Relaxed point defects in Zn8Se7S (F-43m)

Each is one defect in a periodic cell, named by the atoms that it adds and removes. Nearby atoms may have rearranged, and its site needn't be the most stable one. Unless it was free, the lattice is the bulk crystal's, which may come from another functional.

Cu in place of one Zn atom (CuS8Se56Zn63, charge -1), relaxed in r2SCAN:
128
Lattice="-11.2632 0 11.2632 0 11.2632 11.2632 -11.2632 11.2632 0" pbc="T T T"
Se 0 0.002 0
Se -2.816 2.818 0.006
Se -8.448 8.45 0.008
Se -2.815 0.011 2.814
Se -5.629 2.815 2.814
Se -0.004 2.819 2.815
Se -8.449 5.635 2.814
Se -2.816 5.629 2.815
Se -11.254 8.45 2.814
Se -5.636 8.449 2.815
Se -8.447 11.262 2.816
Zn -4.261 4.259 4.259
Zn -7.003 7.001 4.26
Zn -9.897 9.897 4.26
Zn -12.629 12.628 4.26
Se -8.449 2.815 5.634
Se -2.816 2.818 5.627
S -5.632 5.633 5.631
Se -8.447 8.45 5.626
Se -2.814 8.451 5.637
S -11.261 11.267 5.628
Se -8.452 14.076 5.639
Zn -7.003 4.259 7.001
Zn -9.867 7.043 7.043
Zn -4.262 7 7.001
Zn -12.662 9.865 6.959
Zn -7.045 9.856 7.042
Zn -9.896 12.629 6.994
Zn -15.483 12.658 7.043
Zn -12.669 15.48 7.042
Se -8.449 0.01 8.448
Se -11.256 2.817 8.447
Se -5.637 2.817 8.448
Se -8.448 5.629 8.447
Se -2.814 5.638 8.449
Se -11.279 8.448 8.445
Se -0.004 8.449 8.447
Se -5.627 8.45 8.449
Se -14.081 11.248 8.445
Se -2.816 11.261 8.447
Se -8.45 11.273 8.452
Se -11.256 14.078 8.451
Zn -9.862 9.842 9.844
Zn -12.683 12.662 9.844
Zn -9.899 4.26 9.898
Zn -12.663 6.96 9.863
Zn -7.046 7.041 9.857
Zn -15.566 9.863 9.864
Zn -4.261 9.899 9.899
Zn -18.267 12.627 9.898
Zn -6.993 12.64 9.888
Zn -15.484 15.479 9.857
Zn -9.886 15.532 9.888
Zn -12.627 18.264 9.899
Se -14.08 8.449 11.247
Se -8.448 2.818 11.26
S -11.262 5.631 11.264
Se -5.63 5.634 11.264
Se -2.815 8.449 11.259
Se -8.45 8.453 11.271
S -16.898 11.267 11.265
Se -11.263 11.265 11.263
S -5.634 11.267 11.265
Se -14.075 14.078 11.271
Se -8.447 14.081 11.259
S -11.261 16.894 11.265
Zn -12.629 4.261 12.627
Zn -9.897 6.992 12.629
Zn -18.266 9.898 12.628
Zn -6.992 9.888 12.639
Zn -15.533 12.628 12.63
Zn -4.255 12.632 12.631
Zn -12.637 15.533 12.639
Zn -9.894 18.269 12.632
Zn -15.483 7.043 12.658
Zn -12.682 9.843 12.664
Zn -21.116 12.674 12.674
Zn -9.851 12.672 12.674
Zn -18.306 15.482 12.681
Zn -7.032 15.492 12.665
Zn -15.484 18.305 12.69
Zn -12.671 21.118 12.681
Se -8.452 5.641 14.074
Se -11.255 8.453 14.076
Se -5.634 8.452 14.086
Se -14.075 11.272 14.076
Se -8.446 11.26 14.08
Se -16.887 14.076 14.074
Se -11.267 14.081 14.079
Se -14.075 16.893 14.086
Zn -12.669 7.041 15.48
Zn -15.484 9.856 15.48
Zn -9.886 9.887 15.533
Zn -12.638 12.639 15.534
Zn -18.306 12.68 15.483
Zn -7.032 12.664 15.494
Zn -21.108 15.483 15.483
Zn -15.549 15.546 15.545
Zn -9.86 15.492 15.493
Zn -18.242 18.239 15.546
Zn -12.701 18.342 15.512
Zn -15.445 21.087 15.514
Se -11.262 5.634 16.896
Se -8.439 8.451 16.891
Se -16.894 11.266 16.895
S -11.261 11.267 16.892
Se -14.076 14.089 16.89
S -16.898 16.892 16.89
Se -11.271 16.898 16.895
Se -14.107 19.683 16.931
Se -16.892 22.518 16.897
Zn -18.242 15.548 18.237
Cu -15.574 18.211 18.209
Zn -12.626 9.899 18.265
Zn -9.895 12.631 18.271
Zn -15.484 12.69 18.305
Zn -12.702 15.513 18.343
Zn -21.098 18.304 18.306
Zn -18.276 21.087 18.344
Se -16.899 14.09 19.712
Se -19.702 16.892 19.713
Se -14.109 16.936 19.678
Se -16.857 19.682 19.681
Zn -12.671 12.68 21.118
Zn -15.446 15.515 21.085
Zn -18.276 18.343 21.087
Zn -21.109 21.118 21.119
Se -16.894 16.898 22.517

N in place of one S atom (NS3Se28Zn32, charge +1), relaxed in r2SCAN:
64
Lattice="0 11.2632 0 -11.2632 0 0 0 0 11.2632" pbc="T T T"
Se -11.261 0.011 0.01
Se -8.374 2.812 0.014
Se -2.859 2.868 0.002
Se -5.641 5.627 0.052
Zn -3.993 1.087 1.08
Zn -9.982 7.091 1.296
Zn -9.813 1.405 1.399
Zn -1.334 4.277 1.365
Zn -4.194 7.067 1.416
Zn -6.986 9.812 1.411
Zn -1.411 9.885 1.433
Zn -7.177 4.355 1.466
Se -8.377 0.014 2.815
Se -0.031 2.776 2.774
Se -8.673 5.701 2.775
Se -2.752 5.669 2.822
Se -11.241 8.52 2.825
Se -2.866 0.006 2.867
Se -5.673 8.323 2.871
Se -5.986 3.445 3.452
Zn -9.943 4.206 4.207
Zn -6.899 6.561 4.22
Zn -1.337 7.072 4.216
Zn -4.34 9.833 4.213
Zn -1.331 1.371 4.272
Zn -9.77 9.855 4.284
Zn -7.18 1.464 4.356
Zn -4.025 4.519 4.519
N -5.972 4.877 4.885
Se -5.641 0.049 5.631
Se -8.297 8.311 5.561
Se -2.79 8.507 5.595
S -11.234 11.223 5.613
Se -8.67 2.774 5.705
Se -2.744 2.826 5.674
Se -11.26 5.665 5.662
Zn -6.899 4.219 6.574
Zn -9.76 7.049 7.039
Zn -7.042 9.841 6.972
Zn -1.311 9.911 6.999
Zn -9.976 1.297 7.088
Zn -4.188 1.417 7.056
Zn -1.328 4.224 7.073
Zn -3.84 7.408 7.397
Se -5.66 2.861 8.33
Se -8.303 5.564 8.313
Se -11.234 8.429 8.432
Se -8.432 11.233 8.439
Se -11.236 2.824 8.521
Se -2.796 5.6 8.5
Se -5.642 8.479 8.486
Se -2.786 11.253 8.457
Zn -6.984 1.41 9.809
Zn -4.335 4.221 9.83
Zn -7.043 6.971 9.842
Zn -1.411 1.434 9.873
Zn -9.769 4.287 9.853
Zn -1.318 7.004 9.908
Zn -9.851 9.855 9.854
Zn -4.244 9.91 9.907
S -11.238 5.616 11.222
Se -8.432 8.436 11.237
Se -2.787 8.459 11.26
S -5.662 11.248 11.255

N in place of one S atom (NS3Se28Zn32, atomic moments summing to 0.7 μB), loosely relaxed in r2SCAN:
64
Lattice="0 11.2632 0 -11.2632 0 0 0 0 11.2632" pbc="T T T"
S -5.637 0.008 0.013
Se -2.82 2.815 0.004
S -11.243 5.619 0.017
Se -5.617 5.622 0.026
Se -2.813 8.435 0.003
Zn -9.851 1.408 1.406
Zn -4.26 1.383 1.377
Zn -7.051 4.199 1.406
Zn -1.401 4.277 1.389
Zn -9.86 6.992 1.381
Zn -6.976 9.855 1.393
Zn -1.403 9.85 1.415
Zn -4.208 7.047 1.45
Se -2.819 0.005 2.815
Se -5.622 2.828 2.825
Se -0.031 2.803 2.802
Se -8.421 5.622 2.829
Se -11.249 8.428 2.818
Se -8.45 11.228 2.803
Se -2.87 5.592 2.874
Se -5.661 8.383 2.874
Zn -7.048 1.406 4.187
Zn -9.85 4.199 4.189
Zn -1.393 6.991 4.197
Zn -4.258 9.861 4.192
Zn -1.396 1.392 4.273
Zn -9.863 9.859 4.272
Zn -4.492 4.402 4.405
Zn -6.854 6.764 4.406
N -5.896 5.36 5.365
S -11.242 0.012 5.619
Se -5.615 0.022 5.624
Se -8.432 2.815 5.608
Se -2.866 2.87 5.599
Se -11.232 5.63 5.629
Se -8.386 8.388 5.599
Se -2.774 8.48 5.6
Zn -6.869 4.386 6.75
Zn -9.863 1.382 6.989
Zn -4.202 1.446 7.045
Zn -1.391 4.205 6.988
Zn -9.804 7.047 7.046
Zn -7.044 9.863 6.981
Zn -1.322 9.93 6.999
Zn -3.919 7.34 7.334
Se -8.426 0 8.433
Se -11.248 2.819 8.431
Se -5.655 2.87 8.382
Se -8.383 5.594 8.385
Se -11.253 8.44 8.444
Se -2.815 11.257 8.445
Se -2.777 5.603 8.479
Se -5.655 8.476 8.482
Zn -1.402 1.419 9.846
Zn -9.83 9.854 9.849
Zn -6.973 1.401 9.855
Zn -4.259 4.199 9.856
Zn -9.861 4.281 9.855
Zn -7.043 6.98 9.86
Zn -1.322 7.003 9.928
Zn -4.248 9.926 9.931
Se -8.451 2.805 11.232
Se -8.428 8.429 11.261
Se -11.261 11.254 11.255

N in place of one S atom (NS7Se56Zn64, charge -1), relaxed in r2SCAN:
128
Lattice="-11.2632 0 11.2632 0 11.2632 11.2632 -11.2632 11.2632 0" pbc="T T T"
Se 0 0.001 0
Se -2.821 2.82 0.005
Se -8.446 8.445 0.007
Se -2.822 0.003 2.822
Se -5.626 2.817 2.816
Se -0.006 2.82 2.821
Se -8.447 5.638 2.816
Se -2.816 5.627 2.815
Se -11.261 8.442 2.822
Se -5.637 8.449 2.816
Se -8.445 11.258 2.82
Zn -4.261 4.262 4.262
Zn -7 7.001 4.262
Zn -9.9 9.897 4.264
Zn -12.628 12.626 4.264
Se -8.447 2.817 5.637
Se -2.816 2.818 5.625
S -5.633 5.632 5.632
Se -8.447 8.448 5.626
Se -2.816 8.449 5.637
S -11.264 11.264 5.649
Zn -7.001 4.261 7.001
Zn -9.86 7.037 7.038
Zn -4.261 7.001 7
Zn -12.661 9.864 6.99
Zn -7.037 9.861 7.038
Zn -15.488 12.665 7.038
Zn -9.862 12.663 6.988
Zn -12.665 15.488 7.038
Se -8.445 0.008 8.445
Se -11.258 2.821 8.443
Se -5.638 2.817 8.447
Se -8.447 5.627 8.447
Se -2.816 5.638 8.447
Se -11.27 8.446 8.446
Se -5.626 8.448 8.447
Se -0.007 8.444 8.445
Se -14.081 11.257 8.447
Se -8.446 11.272 8.446
Se -2.821 11.259 8.444
Se -11.255 14.082 8.446
Zn -9.899 4.263 9.899
Zn -12.662 6.988 9.864
Zn -7.037 7.037 9.861
Zn -9.849 9.85 9.85
Zn -15.538 9.864 9.865
Zn -4.264 9.898 9.9
Zn -18.261 12.627 9.9
Zn -12.675 12.675 9.851
Zn -6.987 12.663 9.862
Zn -15.488 15.488 9.861
Zn -9.863 15.537 9.864
Zn -12.629 18.261 9.9
Se -8.444 2.821 11.259
S -11.264 5.649 11.264
Se -14.081 8.447 11.255
Se -8.446 8.446 11.271
Se -2.823 8.442 11.262
S -16.879 11.264 11.264
Se -11.263 11.264 11.263
S -5.649 11.264 11.264
Se -14.081 14.082 11.271
Se -8.445 14.082 11.255
Se -16.898 16.892 11.278
S -11.264 16.878 11.264
Zn -12.627 4.263 12.627
Zn -18.262 9.899 12.627
Zn -4.264 12.626 12.628
Zn -9.9 18.261 12.629
Zn -15.488 7.037 12.665
Zn -9.864 6.988 12.662
Zn -12.675 9.849 12.676
Zn -6.989 9.864 12.662
Zn -21.112 12.677 12.677
Zn -15.537 12.662 12.663
Zn -9.849 12.675 12.675
Zn -18.31 15.478 12.717
Zn -12.661 15.537 12.662
Zn -7.037 15.488 12.665
Zn -15.482 18.304 12.715
Zn -12.677 21.112 12.677
Se -11.255 8.448 14.082
Se -14.081 11.272 14.081
Se -8.446 11.257 14.081
Se -16.858 14.127 14.13
Se -11.27 14.082 14.08
Se -19.663 16.932 14.128
Se -14.128 16.861 14.129
Se -16.926 19.663 14.126
Zn -12.665 7.038 15.488
Zn -15.488 9.861 15.489
Zn -9.863 9.865 15.539
Zn -18.309 12.713 15.481
Zn -12.662 12.663 15.537
Zn -7.037 12.665 15.489
Zn -21.075 15.479 15.48
Zn -9.86 15.488 15.488
Zn -12.714 18.305 15.483
Zn -15.482 21.075 15.483
Zn -15.756 15.757 15.758
Zn -18.029 18.036 15.754
Se -16.895 11.28 16.896
S -11.265 11.264 16.878
Se -19.663 14.128 16.931
Se -14.13 14.129 16.858
Se -22.513 16.896 16.894
N -16.896 16.895 16.896
Se -11.278 16.892 16.897
Se -19.662 19.661 16.862
Se -14.126 19.663 16.927
Se -16.898 22.512 16.898
Zn -18.039 15.762 18.036
Zn -15.755 18.036 18.032
Zn -12.627 9.899 18.262
Zn -9.899 12.627 18.262
Zn -15.48 12.715 18.31
Zn -12.716 15.478 18.31
Zn -21.078 18.31 18.309
Zn -18.312 21.075 18.312
Se -16.932 14.13 19.66
Se -19.664 16.865 19.664
Se -14.129 16.931 19.663
Se -16.864 19.663 19.664
Zn -12.677 12.676 21.112
Zn -15.48 15.479 21.075
Zn -18.309 18.31 21.078
Zn -21.113 21.112 21.113
Se -16.894 16.896 22.511

As in place of one S atom (AsS3Se28Zn32, charge +2, atomic moments summing to 0.7 μB), relaxed in r2SCAN:
64
Lattice="0 11.2632 0 -11.2632 0 0 0 0 11.2632" pbc="T T T"
Se -0.005 0 0.01
Se -8.385 2.811 0.047
Se -2.841 2.845 0.001
Se -5.645 5.628 0.041
Zn -4.005 1.09 1.097
Zn -1.286 4.248 1.311
Zn -9.971 7.074 1.295
Zn -9.839 1.406 1.396
Zn -4.218 7.074 1.374
Zn -7.022 9.896 1.352
Zn -1.414 9.862 1.41
Zn -7.108 4.311 1.475
Se -2.654 5.725 2.705
Se -8.393 0.037 2.819
Se -0.017 2.789 2.793
Se -8.63 5.675 2.773
Se -11.225 8.519 2.809
Se -5.647 8.455 2.772
Se -2.838 11.261 2.853
Se -5.823 3.303 3.346
Zn -7.096 7.032 4.088
Zn -9.928 4.215 4.231
Zn -1.31 7.091 4.211
Zn -4.307 9.86 4.216
Zn -1.303 1.334 4.252
Zn -7.144 1.459 4.344
Zn -3.703 4.349 4.282
Zn -9.829 9.921 4.251
As -5.895 5.114 5.125
Se -5.642 0.031 5.636
Se -8.407 8.421 5.614
Se -2.803 8.476 5.574
S -11.26 11.207 5.627
Se -8.671 2.732 5.697
Se -2.685 2.756 5.707
Se -0.007 5.656 5.662
Zn -7.122 4.105 6.973
Zn -9.821 7.045 7.048
Zn -7.049 9.878 7.015
Zn -1.356 9.889 6.992
Zn -9.991 1.273 7.082
Zn -4.22 1.404 7.051
Zn -1.313 4.215 7.099
Zn -3.903 7.314 7.305
Se -5.653 2.786 8.439
Se -8.416 5.599 8.424
Se -5.661 8.435 8.447
Se -0.006 8.434 8.436
Se -2.808 11.245 8.446
Se -11.232 2.802 8.528
Se -2.806 5.581 8.488
Se -8.447 11.241 8.468
Zn -9.871 9.849 9.848
Zn -7.01 1.373 9.884
Zn -1.415 1.408 9.858
Zn -4.312 4.218 9.854
Zn -9.815 4.25 9.913
Zn -7.054 6.999 9.864
Zn -1.342 6.999 9.894
Zn -4.259 9.878 9.867
S -11.236 5.624 11.217
Se -8.447 8.451 11.247
Se -2.802 8.456 11.236
S -5.647 11.238 11.237

As in place of one S atom (AsS7Se56Zn64, charge -1), relaxed in r2SCAN:
128
Lattice="-11.2632 0 11.2632 0 11.2632 11.2632 -11.2632 11.2632 0" pbc="T T T"
Se 0 0.002 0
Se -2.816 2.819 0.004
Se -8.447 8.45 0.005
Se -2.815 0.009 2.814
Se -5.626 2.817 2.815
Se -0.004 2.819 2.815
Se -8.447 5.639 2.815
Se -2.816 5.628 2.815
Se -5.637 8.449 2.815
Se -11.256 8.45 2.814
Se -8.446 11.26 2.815
Zn -4.261 4.261 4.261
Zn -7.001 7.001 4.262
Zn -9.894 9.896 4.258
Zn -12.629 12.631 4.258
Se -8.447 2.817 5.637
Se -2.816 2.817 5.626
S -5.631 5.633 5.631
Se -8.447 8.449 5.625
Se -2.816 8.449 5.637
Se -14.052 8.475 5.644
S -11.263 11.265 5.624
Se -8.473 14.054 5.648
Zn -7 4.262 7
Zn -9.857 7.04 7.041
Zn -4.261 7.001 7.001
Zn -12.624 9.901 6.993
Zn -7.04 9.857 7.04
Zn -9.902 12.623 6.994
Zn -15.485 12.668 7.041
Zn -12.668 15.485 7.04
Se -8.448 0.008 8.448
Se -11.258 2.818 8.446
Se -5.637 2.817 8.447
Se -8.447 5.627 8.446
Se -2.816 5.639 8.447
Se -5.626 8.449 8.447
Se -11.266 8.452 8.448
Se -0.006 8.45 8.446
Se -14.076 11.261 8.448
Se -8.449 11.267 8.449
Se -2.816 11.261 8.446
Se -11.26 14.079 8.449
Se -14.054 5.65 8.471
Se -16.88 8.476 8.473
Se -5.649 14.055 8.472
Se -8.475 16.882 8.474
Zn -9.895 4.258 9.895
Zn -12.624 6.993 9.901
Zn -7.04 7.04 9.858
Zn -15.531 9.901 9.901
Zn -9.85 9.85 9.851
Zn -4.258 9.896 9.894
Zn -18.268 12.63 9.896
Zn -6.993 12.624 9.901
Zn -12.674 12.674 9.851
Zn -15.485 15.484 9.857
Zn -9.902 15.53 9.902
Zn -12.63 18.267 9.895
Se -8.447 2.818 11.257
S -11.263 5.627 11.262
Se -14.077 8.451 11.259
Se -8.448 8.451 11.266
Se -2.815 8.45 11.255
S -16.901 11.265 11.262
Se -11.263 11.264 11.263
S -5.625 11.265 11.262
Se -14.075 14.078 11.265
Se -8.449 14.079 11.26
Se -16.894 16.896 11.266
S -11.263 16.903 11.263
Zn -12.629 4.259 12.629
Zn -9.901 6.993 12.624
Zn -18.267 9.896 12.63
Zn -6.992 9.901 12.624
Zn -15.531 12.623 12.623
Zn -4.258 12.631 12.629
Zn -12.624 15.532 12.624
Zn -9.895 18.267 12.63
Zn -15.485 7.04 12.668
Zn -12.674 9.85 12.675
Zn -21.115 12.674 12.674
Zn -9.85 12.674 12.674
Zn -18.305 15.483 12.694
Zn -7.04 15.485 12.668
Zn -15.482 18.306 12.692
Zn -12.674 21.115 12.674
Se -8.472 5.649 14.053
Se -11.259 8.451 14.076
Se -5.644 8.474 14.052
Se -14.076 11.267 14.075
Se -8.448 11.261 14.076
Se -16.878 14.054 14.052
Se -11.265 14.078 14.075
Se -14.052 16.883 14.052
Zn -12.668 7.04 15.485
Zn -15.485 9.857 15.485
Zn -9.901 9.901 15.531
Zn -12.623 12.623 15.531
Zn -18.305 12.694 15.484
Zn -7.04 12.667 15.486
Zn -21.094 15.484 15.483
Zn -15.529 15.53 15.53
Zn -9.857 15.484 15.485
Zn -18.257 18.259 15.531
Zn -12.692 18.306 15.483
Zn -15.482 21.096 15.483
Se -8.474 8.475 16.88
Se -16.894 11.268 16.894
S -11.263 11.265 16.901
Se -14.052 14.054 16.877
Se -22.522 16.897 16.895
As -16.893 16.894 16.894
Se -11.266 16.896 16.893
Se -16.894 22.524 16.894
Zn -12.63 9.896 18.267
Zn -9.896 12.63 18.268
Zn -15.484 12.695 18.305
Zn -18.259 15.532 18.258
Zn -12.694 15.483 18.305
Zn -21.096 18.306 18.306
Zn -15.531 18.26 18.257
Zn -18.306 21.095 18.306
Zn -12.673 12.674 21.115
Zn -15.484 15.484 21.093
Zn -18.305 18.306 21.096
Zn -21.115 21.115 21.115
Se -16.895 16.897 22.522

As in place of one S atom (AsS7Se56Zn64, charge +1), relaxed in r2SCAN:
128
Lattice="-11.2632 0 11.2632 0 11.2632 11.2632 -11.2632 11.2632 0" pbc="T T T"
Se -5.623 5.627 0.007
Se -5.618 2.817 2.817
Se -0.039 2.8 2.801
Se -8.433 5.641 2.815
Se -2.817 5.63 2.82
Se -5.633 8.443 2.822
Se -11.183 8.503 2.798
Zn -4.264 4.263 4.267
Zn -6.998 6.996 4.274
Zn -9.842 9.936 4.274
Zn -12.652 12.627 4.263
Se -5.627 0.008 5.626
Se -8.435 2.816 5.641
Se -2.819 2.818 5.631
Se -11.223 5.64 5.639
S -5.627 5.636 5.636
Se -8.431 8.46 5.633
S -11.297 11.24 5.623
Se -0.041 5.654 5.656
Se -2.835 8.468 5.65
Se -8.667 14.014 5.701
Zn -6.998 4.273 6.998
Zn -4.274 7.008 7.012
Zn -12.628 9.896 6.995
Zn -15.482 12.679 7.038
Zn -9.821 7.053 7.056
Zn -7.044 9.864 7.06
Zn -10.012 12.564 7.073
Zn -12.701 15.492 7.058
Se -5.636 2.822 8.443
Se -11.286 8.443 8.443
Se -14.088 11.253 8.448
Se -11.184 2.798 8.502
Se -8.43 5.632 8.461
Se -2.835 5.649 8.469
Se -5.627 8.461 8.462
Se -19.681 11.259 8.459
Se -8.471 11.265 8.461
Se -5.663 14.045 8.454
Se -11.305 14.09 8.486
Zn -15.537 15.515 9.849
Zn -9.842 4.272 9.939
Zn -12.625 6.992 9.901
Zn -7.043 7.057 9.868
Zn -15.524 9.867 9.871
Zn -9.871 9.852 9.854
Zn -4.252 9.896 9.9
Zn -7.005 12.61 9.908
Zn -18.265 12.665 9.886
Zn -12.691 12.676 9.864
Zn -9.868 15.52 9.879
Zn -12.621 18.266 9.891
S -11.294 5.622 11.243
S -16.902 11.25 11.25
S -11.219 16.907 11.236
Se -14.087 8.447 11.254
Se -19.68 8.458 11.259
Se -8.47 8.462 11.266
Se -22.503 11.271 11.272
Se -11.284 11.273 11.272
S -5.629 11.259 11.258
Se -19.65 14.095 11.321
Se -14.094 14.131 11.282
Se -8.441 14.079 11.256
Se -2.822 14.071 11.264
Se -16.909 16.908 11.304
Se -14.057 19.717 11.256
Zn -15.258 12.369 12.375
Zn -12.651 4.26 12.629
Zn -10.006 7.068 12.568
Zn -7.005 9.906 12.613
Zn -4.27 12.625 12.627
Zn -12.528 15.526 12.608
Zn -9.862 18.267 12.624
Zn -15.481 7.034 12.684
Zn -18.263 9.882 12.668
Zn -12.687 9.86 12.679
Zn -21.106 12.681 12.687
Zn -9.827 12.664 12.667
Zn -7.038 15.473 12.679
Zn -15.484 18.337 12.668
Zn -12.662 21.125 12.672
Zn -18.384 15.611 12.755
Se -8.664 5.698 14.018
Se -5.663 8.455 14.045
Se -13.916 16.974 13.994
Se -11.302 8.482 14.091
Se -19.646 11.321 14.097
Se -14.089 11.278 14.132
Se -8.441 11.254 14.08
Se -2.823 11.264 14.073
Se -11.231 14.075 14.076
Se -17.084 14.631 14.632
Zn -18.357 18.233 15.382
Zn -15.533 21.129 15.441
Zn -12.7 7.055 15.496
Zn -15.536 9.847 15.52
Zn -9.868 9.873 15.525
Zn -12.527 12.604 15.529
Zn -7.039 12.678 15.475
Zn -21.204 15.488 15.491
Zn -9.82 15.484 15.486
Zn -12.547 18.344 15.464
Zn -18.383 12.755 15.616
Zn -14.973 15.66 15.665
As -17.105 16.443 16.441
Se -14.052 19.73 16.83
S -11.218 11.236 16.908
Se -16.91 11.304 16.91
Se -19.691 19.682 16.866
Se -13.917 13.99 16.976
Zn -18.356 15.38 18.233
Zn -12.621 9.889 18.269
Zn -9.862 12.622 18.27
Zn -15.484 12.663 18.342
Zn -12.549 15.462 18.345
Zn -21.103 18.296 18.301
Zn -18.314 21.123 18.256
Zn -15.179 18.522 18.528
Se -14.057 11.255 19.72
Se -14.046 16.828 19.733
Se -19.69 16.865 19.684
Se -22.516 19.709 19.708
Se -16.91 19.689 19.688
Zn -12.661 12.669 21.128
Zn -15.531 15.437 21.13
Zn -18.313 18.253 21.125
Zn -21.113 21.114 21.118
